Relaxed structures: P63/mmc Ti3SiC2(0001) on Fm-3m Au(111)

12 cells of Ti3SiC2(0001) on 13 of Au(111), with [1-100] along [3-41]; the film is strained by −1.3% and −1.3% in the plane and +0.9% along its normal. The learned potential PET-MAD placed the film on the substrate, for up to three pairs of terminations. DFT then relaxed up to 6 Å on each side of the interface, with the rest of the substrate held and the rest of the film rigid, and the same atoms of each slab alone.

The interface (65 Au, 48 C, 24 Si and 72 Ti atoms), relaxed in r2SCAN+rVV10:
209
Lattice="-2.9074 10.0714 0 -7.2684 -7.5535 0 0 0 40.96" pbc="T T F"
Au -7.267 -5.878 6.587
Au -5.813 -3.36 6.587
Au -7.267 -0.842 6.587
Au -4.359 -0.842 6.587
Au -1.452 -0.842 6.587
Au -8.721 1.676 6.587
Au -5.813 1.676 6.587
Au -2.906 1.676 6.587
Au -7.267 4.194 6.587
Au -4.359 4.194 6.587
Au -1.452 4.194 6.587
Au -5.813 6.711 6.587
Au -2.906 6.711 6.587
Au -5.814 -5.04 9.015
Au -7.268 -2.522 9.015
Au -4.361 -2.522 9.015
Au -8.722 -0.004 9.015
Au -5.814 -0.004 9.015
Au -2.907 -0.004 9.015
Au -7.268 2.514 9.015
Au -4.361 2.514 9.015
Au -1.454 2.514 9.015
Au -5.814 5.032 9.015
Au -2.907 5.032 9.015
Au -4.361 7.549 9.015
Au -2.907 10.067 9.015
Au -7.268 -4.196 11.386
Au -4.361 -4.196 11.386
Au -8.722 -1.679 11.386
Au -5.815 -1.679 11.386
Au -2.907 -1.679 11.386
Au -7.268 0.839 11.386
Au -4.361 0.839 11.386
Au -1.454 0.839 11.386
Au -8.722 3.357 11.386
Au -5.815 3.357 11.386
Au -2.907 3.357 11.386
Au -4.361 5.875 11.386
Au -2.907 8.393 11.386
Au -7.26 -0.91 13.68
Au -5.772 1.643 13.742
Au -8.664 1.744 13.663
Au -7.259 -5.877 13.806
Au -5.832 -3.444 13.817
Au -4.398 -0.907 13.78
Au -1.488 -0.836 13.798
Au -2.935 1.637 13.776
Au -7.175 4.179 13.807
Au -4.315 4.22 13.77
Au -1.48 4.177 13.796
Au -5.801 6.716 13.826
Au -2.897 6.765 13.78
Au -8.326 0.276 16.021
Au -9.996 2.187 16.15
Au -7.588 -3.596 16.341
Au -4.473 -3.11 16.303
Au -6.236 -1.179 16.282
Au -1.54 1.554 16.267
Au -3.674 3.055 16.281
Au -8.41 4.344 16.335
Au -5.564 4.977 16.299
Au -4.736 7.889 16.341
Au -3.825 0.038 16.35
Au -6.311 2.089 16.401
Au -2.707 5.696 16.356
Ti -7.255 -5.488 18.516
Ti -3.622 -1.714 18.518
Ti -8.721 -0.497 18.524
Ti -5.796 0.384 18.506
Ti -8.01 2.477 18.483
Ti -5.099 3.322 18.547
Ti -2.172 4.135 18.512
Ti -7.251 5.413 18.547
Ti -4.362 6.243 18.517
Ti -3.657 9.187 18.546
Ti -6.502 -2.571 18.558
Ti -2.914 1.243 18.564
C -6.043 -4.244 19.625
C -8.224 -2.149 19.6
C -5.31 -1.292 19.623
C -2.421 -0.451 19.617
C -7.507 0.793 19.58
C -4.609 1.643 19.622
C -1.68 2.482 19.626
C -9.691 2.898 19.603
C -6.795 3.725 19.614
C -3.866 4.573 19.615
C -6.044 6.677 19.621
C -3.14 7.509 19.591
Ti -7.743 -3.819 20.924
Ti -4.831 -2.976 20.927
Ti -7.016 -0.877 20.916
Ti -4.115 -0.039 20.925
Ti -1.201 0.801 20.923
Ti -9.198 1.216 20.909
Ti -6.303 2.053 20.915
Ti -3.385 2.902 20.927
Ti -8.475 4.149 20.918
Ti -5.564 4.995 20.925
Ti -2.658 5.829 20.919
Ti -4.838 7.93 20.924
C -7.261 -5.497 22.198
C -6.534 -2.557 22.198
C -3.626 -1.719 22.198
C -8.716 -0.461 22.192
C -5.811 0.379 22.195
C -2.901 1.219 22.2
C -7.992 2.474 22.194
C -5.085 3.315 22.196
C -2.173 4.156 22.196
C -7.263 5.413 22.198
C -4.354 6.252 22.194
C -3.626 9.189 22.195
Ti -6.051 -4.238 23.311
Ti -8.231 -2.14 23.311
Ti -5.324 -1.3 23.311
Ti -2.417 -0.461 23.311
Ti -7.505 0.798 23.311
Ti -4.597 1.637 23.311
Ti -1.69 2.476 23.311
Ti -9.685 2.896 23.311
Ti -6.778 3.735 23.311
Ti -3.87 4.575 23.311
Ti -6.051 6.673 23.311
Ti -3.143 7.512 23.311
Si -7.745 -3.82 25.352
Si -4.838 -2.981 25.352
Si -7.019 -0.883 25.352
Si -4.111 -0.043 25.352
Si -1.204 0.796 25.352
Si -9.199 1.216 25.352
Si -6.292 2.055 25.352
Si -3.384 2.894 25.352
Si -8.472 4.153 25.352
Si -5.565 4.992 25.352
Si -2.657 5.832 25.352
Si -4.838 7.93 25.352
Ti -6.048 -4.24 27.393
Ti -8.228 -2.142 27.393
Ti -5.321 -1.302 27.393
Ti -2.414 -0.463 27.393
Ti -7.502 0.796 27.393
Ti -4.594 1.635 27.393
Ti -1.687 2.474 27.393
Ti -9.682 2.894 27.393
Ti -6.775 3.733 27.393
Ti -3.867 4.573 27.393
Ti -6.048 6.671 27.393
Ti -3.14 7.51 27.393
C -7.259 -5.498 28.515
C -6.532 -2.561 28.515
C -3.625 -1.722 28.515
C -8.713 -0.463 28.515
C -5.805 0.377 28.515
C -2.898 1.216 28.515
C -7.986 2.475 28.515
C -5.078 3.314 28.515
C -2.171 4.153 28.515
C -7.259 5.412 28.515
C -4.352 6.252 28.515
C -3.625 9.189 28.515
Ti -7.745 -3.819 29.81
Ti -4.837 -2.979 29.81
Ti -7.018 -0.881 29.81
Ti -4.111 -0.042 29.81
Ti -1.203 0.797 29.81
Ti -9.198 1.217 29.81
Ti -6.291 2.056 29.81
Ti -3.384 2.895 29.81
Ti -8.472 4.154 29.81
Ti -5.564 4.994 29.81
Ti -2.657 5.833 29.81
Ti -4.837 7.931 29.81
C -6.047 -4.239 31.094
C -8.227 -2.14 31.094
C -5.32 -1.301 31.094
C -2.413 -0.462 31.094
C -7.501 0.797 31.094
C -4.593 1.636 31.094
C -1.686 2.476 31.094
C -9.681 2.895 31.094
C -6.774 3.735 31.094
C -3.866 4.574 31.094
C -6.047 6.672 31.094
C -3.14 7.511 31.094
Ti -7.259 -5.497 32.228
Ti -6.532 -2.56 32.228
Ti -3.625 -1.721 32.228
Ti -8.713 -0.462 32.228
Ti -5.806 0.378 32.228
Ti -2.898 1.217 32.228
Ti -7.986 2.476 32.228
Ti -5.079 3.315 32.228
Ti -2.171 4.154 32.228
Ti -7.259 5.413 32.228
Ti -4.352 6.253 32.228
Ti -3.625 9.19 32.228
Si -7.753 -3.821 34.347
Si -4.846 -2.981 34.347
Si -7.027 -0.883 34.347
Si -4.119 -0.044 34.347
Si -1.212 0.795 34.347
Si -9.207 1.215 34.347
Si -6.3 2.054 34.347
Si -3.392 2.893 34.347
Si -8.48 4.152 34.347
Si -5.573 4.992 34.347
Si -2.666 5.831 34.347
Si -4.846 7.929 34.347

The strained slab of P63/mmc Ti3SiC2(0001) alone (48 C, 24 Si and 72 Ti atoms), relaxed in r2SCAN+rVV10:
144
Lattice="-2.9074 10.0714 0 -7.2684 -7.5535 0 0 0 30.24" pbc="T T F"
Ti -7.262 -5.502 7.232
Ti -6.535 -2.564 7.232
Ti -3.628 -1.725 7.232
Ti -8.715 -0.466 7.232
Ti -5.808 0.373 7.232
Ti -2.901 1.212 7.232
Ti -7.989 2.471 7.232
Ti -5.081 3.311 7.232
Ti -2.174 4.15 7.232
Ti -7.262 5.409 7.232
Ti -4.354 6.248 7.232
Ti -3.628 9.186 7.232
C -6.05 -4.243 8.284
C -8.23 -2.145 8.284
C -5.323 -1.306 8.284
C -2.416 -0.466 8.284
C -7.504 0.793 8.284
C -4.596 1.632 8.284
C -1.689 2.471 8.284
C -9.684 2.891 8.284
C -6.777 3.73 8.284
C -3.869 4.569 8.284
C -6.05 6.668 8.284
C -3.142 7.507 8.284
Ti -7.745 -3.823 9.616
Ti -4.838 -2.984 9.616
Ti -7.019 -0.886 9.616
Ti -4.111 -0.047 9.616
Ti -1.204 0.793 9.616
Ti -9.199 1.212 9.616
Ti -6.292 2.052 9.616
Ti -3.384 2.891 9.616
Ti -8.472 4.15 9.616
Ti -5.565 4.989 9.616
Ti -2.658 5.828 9.616
Ti -4.838 7.926 9.616
C -7.261 -5.502 10.887
C -6.534 -2.565 10.887
C -3.627 -1.725 10.887
C -8.714 -0.466 10.887
C -5.807 0.373 10.887
C -2.9 1.212 10.887
C -7.988 2.471 10.887
C -5.08 3.31 10.887
C -2.173 4.15 10.887
C -7.261 5.408 10.887
C -4.353 6.248 10.887
C -3.627 9.185 10.887
Ti -6.049 -4.243 12
Ti -8.229 -2.145 12
Ti -5.322 -1.306 12
Ti -2.415 -0.466 12
Ti -7.503 0.792 12
Ti -4.595 1.632 12
Ti -1.688 2.471 12
Ti -9.683 2.891 12
Ti -6.776 3.73 12
Ti -3.868 4.569 12
Ti -6.049 6.667 12
Ti -3.142 7.507 12
Si -7.743 -3.825 14.041
Si -4.836 -2.986 14.041
Si -7.017 -0.888 14.041
Si -4.109 -0.049 14.041
Si -1.202 0.791 14.041
Si -9.197 1.21 14.041
Si -6.29 2.05 14.041
Si -3.382 2.889 14.041
Si -8.47 4.148 14.041
Si -5.563 4.987 14.041
Si -2.655 5.826 14.041
Si -4.836 7.925 14.041
Ti -6.046 -4.245 16.082
Ti -8.226 -2.147 16.082
Ti -5.319 -1.308 16.082
Ti -2.412 -0.468 16.082
Ti -7.5 0.791 16.082
Ti -4.592 1.63 16.082
Ti -1.685 2.469 16.082
Ti -9.68 2.889 16.082
Ti -6.773 3.728 16.082
Ti -3.865 4.567 16.082
Ti -6.046 6.666 16.082
Ti -3.139 7.505 16.082
C -7.257 -5.504 17.205
C -6.53 -2.566 17.205
C -3.623 -1.727 17.205
C -8.711 -0.468 17.205
C -5.803 0.371 17.205
C -2.896 1.211 17.205
C -7.984 2.469 17.205
C -5.077 3.309 17.205
C -2.169 4.148 17.205
C -7.257 5.407 17.205
C -4.35 6.246 17.205
C -3.623 9.184 17.205
Ti -7.743 -3.824 18.499
Ti -4.835 -2.985 18.499
Ti -7.016 -0.887 18.499
Ti -4.109 -0.047 18.499
Ti -1.201 0.792 18.499
Ti -9.196 1.212 18.499
Ti -6.289 2.051 18.499
Ti -3.382 2.89 18.499
Ti -8.47 4.149 18.499
Ti -5.562 4.988 18.499
Ti -2.655 5.828 18.499
Ti -4.835 7.926 18.499
C -6.045 -4.244 19.783
C -8.226 -2.146 19.783
C -5.318 -1.306 19.783
C -2.411 -0.467 19.783
C -7.499 0.792 19.783
C -4.591 1.631 19.783
C -1.684 2.47 19.783
C -9.679 2.89 19.783
C -6.772 3.729 19.783
C -3.865 4.569 19.783
C -6.045 6.667 19.783
C -3.138 7.506 19.783
Ti -7.258 -5.503 20.918
Ti -6.531 -2.565 20.918
Ti -3.623 -1.726 20.918
Ti -8.711 -0.467 20.918
Ti -5.804 0.372 20.918
Ti -2.897 1.212 20.918
Ti -7.984 2.47 20.918
Ti -5.077 3.31 20.918
Ti -2.17 4.149 20.918
Ti -7.258 5.408 20.918
Ti -4.35 6.247 20.918
Ti -3.623 9.185 20.918
Si -7.752 -3.826 23.037
Si -4.844 -2.987 23.037
Si -7.025 -0.889 23.037
Si -4.117 -0.049 23.037
Si -1.21 0.79 23.037
Si -9.205 1.21 23.037
Si -6.298 2.049 23.037
Si -3.391 2.888 23.037
Si -8.479 4.147 23.037
Si -5.571 4.986 23.037
Si -2.664 5.826 23.037
Si -4.844 7.924 23.037
